Relaxed structures: SrCa3Cu4

A uniaxial stress strained SrCa3Cu4 along [1-100]. Positive strain is tensile. The atoms and the rest of the lattice relaxed, so that the only stress is the imposed one.

SrCa3Cu4 (P3m1), relaxed in PBEsol:
{"group": "P3m1", "cell": {"a": 4.157, "c": 14.242}, "sites": [["Ca", "1a", 0, 0, 0.2645], ["Ca", "1b", "1/3", "2/3", 0.4948], ["Ca", "1b", "1/3", "2/3", 0.7489], ["Cu", "1a", 0, 0, 0.6217], ["Cu", "1b", "1/3", "2/3", 0.1396], ["Cu", "1c", "2/3", "1/3", 0.1392], ["Cu", "1c", "2/3", "1/3", 0.6219], ["Sr", "1a", 0, 0, 0.9965]]}

SrCa3Cu4 (P3m1), -2% uniaxial strain along [1-100], relaxed in r2SCAN:
{"group": "Cm", "cell": {"a": 7.109, "b": 4.224, "c": 14.585, "beta": 90.02}, "sites": [["Ca", "2a", 0.3393, 0, 0.4951], ["Ca", "2a", 0.3395, 0, 0.7487], ["Ca", "2a", 0.4939, 0.5, 0.2644], ["Cu", "2a", 0.0075, 0, 0.6216], ["Cu", "2a", 0.162, 0.5, 0.1392], ["Cu", "2a", 0.1713, 0.5, 0.6218], ["Cu", "2a", 0.3258, 0, 0.1396], ["Sr", "2a", 0.4939, 0.5, 0.9965]]}

SrCa3Cu4 (P3m1), -2% uniaxial strain along [1-100], relaxed in PBEsol:
{"group": "Cm", "cell": {"a": 7.057, "b": 4.193, "c": 14.292, "beta": 90.04}, "sites": [["Ca", "2a", 0.3393, 0, 0.4946], ["Ca", "2a", 0.3396, 0, 0.7493], ["Ca", "2a", 0.494, 0.5, 0.2648], ["Cu", "2a", 0.0077, 0, 0.6219], ["Cu", "2a", 0.1621, 0.5, 0.139], ["Cu", "2a", 0.1713, 0.5, 0.622], ["Cu", "2a", 0.3256, 0, 0.1394], ["Sr", "2a", 0.4938, 0.5, 0.996]]}

SrCa3Cu4 (P3m1), -1% uniaxial strain along [1-100], relaxed in r2SCAN:
{"group": "Cm", "cell": {"a": 7.182, "b": 4.205, "c": 14.554, "beta": 90.01}, "sites": [["Ca", "2a", 0.3354, 0, 0.4952], ["Ca", "2a", 0.3355, 0, 0.7483], ["Ca", "2a", 0.4979, 0.5, 0.2643], ["Cu", "2a", 0.0028, 0, 0.6215], ["Cu", "2a", 0.1653, 0.5, 0.1394], ["Cu", "2a", 0.1681, 0.5, 0.6217], ["Cu", "2a", 0.3306, 0, 0.1398], ["Sr", "2a", 0.4979, 0.5, 0.9968]]}

SrCa3Cu4 (P3m1), -1% uniaxial strain along [1-100], relaxed in PBEsol:
{"group": "Cm", "cell": {"a": 7.129, "b": 4.175, "c": 14.267, "beta": 90.0}, "sites": [["Ca", "2a", 0.3348, 0, 0.4947], ["Ca", "2a", 0.3348, 0, 0.7491], ["Ca", "2a", 0.4985, 0.5, 0.2646], ["Cu", "2a", 0.0022, 0, 0.6218], ["Cu", "2a", 0.166, 0.5, 0.1391], ["Cu", "2a", 0.1674, 0.5, 0.6219], ["Cu", "2a", 0.3311, 0, 0.1395], ["Sr", "2a", 0.4985, 0.5, 0.9963]]}

SrCa3Cu4 (P3m1), +1% uniaxial strain along [1-100], relaxed in r2SCAN:
{"group": "Cm", "cell": {"a": 7.327, "b": 4.17, "c": 14.504, "beta": 90.0}, "sites": [["Ca", "2a", 0.1689, 0.5, 0.4952], ["Ca", "2a", 0.1689, 0.5, 0.748], ["Ca", "2a", 0.4977, 0.5, 0.2641], ["Cu", "2a", 0.0029, 0, 0.6213], ["Cu", "2a", 0.1638, 0.5, 0.1401], ["Cu", "2a", 0.3317, 0, 0.1397], ["Cu", "2a", 0.3349, 0, 0.6215], ["Sr", "2a", 0.4978, 0.5, 0.9972]]}

SrCa3Cu4 (P3m1), +1% uniaxial strain along [1-100], relaxed in PBEsol:
{"group": "Cm", "cell": {"a": 7.273, "b": 4.14, "c": 14.216, "beta": 90.0}, "sites": [["Ca", "2a", 0.1681, 0.5, 0.4948], ["Ca", "2a", 0.1681, 0.5, 0.7487], ["Ca", "2a", 0.4985, 0.5, 0.2644], ["Cu", "2a", 0.0021, 0, 0.6216], ["Cu", "2a", 0.1646, 0.5, 0.1398], ["Cu", "2a", 0.3326, 0, 0.1393], ["Cu", "2a", 0.334, 0, 0.6218], ["Sr", "2a", 0.4986, 0.5, 0.9967]]}

SrCa3Cu4 (P3m1), +2% uniaxial strain along [1-100], relaxed in r2SCAN:
{"group": "Cm", "cell": {"a": 7.399, "b": 4.151, "c": 14.484, "beta": 90.01}, "sites": [["Ca", "2a", 0.1711, 0.5, 0.4953], ["Ca", "2a", 0.1711, 0.5, 0.7478], ["Ca", "2a", 0.4955, 0.5, 0.264], ["Cu", "2a", 0.0056, 0, 0.6212], ["Cu", "2a", 0.161, 0.5, 0.1402], ["Cu", "2a", 0.3302, 0, 0.1398], ["Cu", "2a", 0.3365, 0, 0.6215], ["Sr", "2a", 0.4956, 0.5, 0.9972]]}

SrCa3Cu4 (P3m1), +2% uniaxial strain along [1-100], relaxed in PBEsol:
{"group": "Cm", "cell": {"a": 7.345, "b": 4.123, "c": 14.19, "beta": 90.0}, "sites": [["Ca", "2a", 0.1695, 0.5, 0.7484], ["Ca", "2a", 0.1696, 0.5, 0.4949], ["Ca", "2a", 0.4971, 0.5, 0.2644], ["Cu", "2a", 0.0042, 0, 0.6215], ["Cu", "2a", 0.1625, 0.5, 0.1399], ["Cu", "2a", 0.332, 0, 0.1395], ["Cu", "2a", 0.3347, 0, 0.6217], ["Sr", "2a", 0.4972, 0.5, 0.9968]]}

SrCa3Cu4 (P3m1), +2% uniaxial strain along [1-100], other dimensions held, relaxed in r2SCAN:
{"group": "Cm", "cell": {"a": 7.399, "b": 4.188, "c": 14.527, "beta": 90.0}, "sites": [["Ca", "2a", 0.1698, 0.5, 0.5042], ["Ca", "2a", 0.1698, 0.5, 0.2528], ["Ca", "2a", 0.4968, 0.5, 0.7366], ["Cu", "2a", 0.004, 0, 0.3788], ["Cu", "2a", 0.1627, 0.5, 0.8598], ["Cu", "2a", 0.331, 0, 0.8602], ["Cu", "2a", 0.3356, 0, 0.3786], ["Sr", "2a", 0.4969, 0.5, 0.002]]}

SrCa3Cu4 (P3m1), +2% uniaxial strain along [1-100], other dimensions held, relaxed in PBEsol:
{"group": "Cm", "cell": {"a": 7.345, "b": 4.157, "c": 14.242, "beta": 90.0}, "sites": [["Ca", "2a", 0.1687, 0.5, 0.2523], ["Ca", "2a", 0.1687, 0.5, 0.5045], ["Ca", "2a", 0.4979, 0.5, 0.7363], ["Cu", "2a", 0.003, 0, 0.3785], ["Cu", "2a", 0.1637, 0.5, 0.8601], ["Cu", "2a", 0.3323, 0, 0.8605], ["Cu", "2a", 0.3343, 0, 0.3783], ["Sr", "2a", 0.498, 0.5, 0.0025]]}
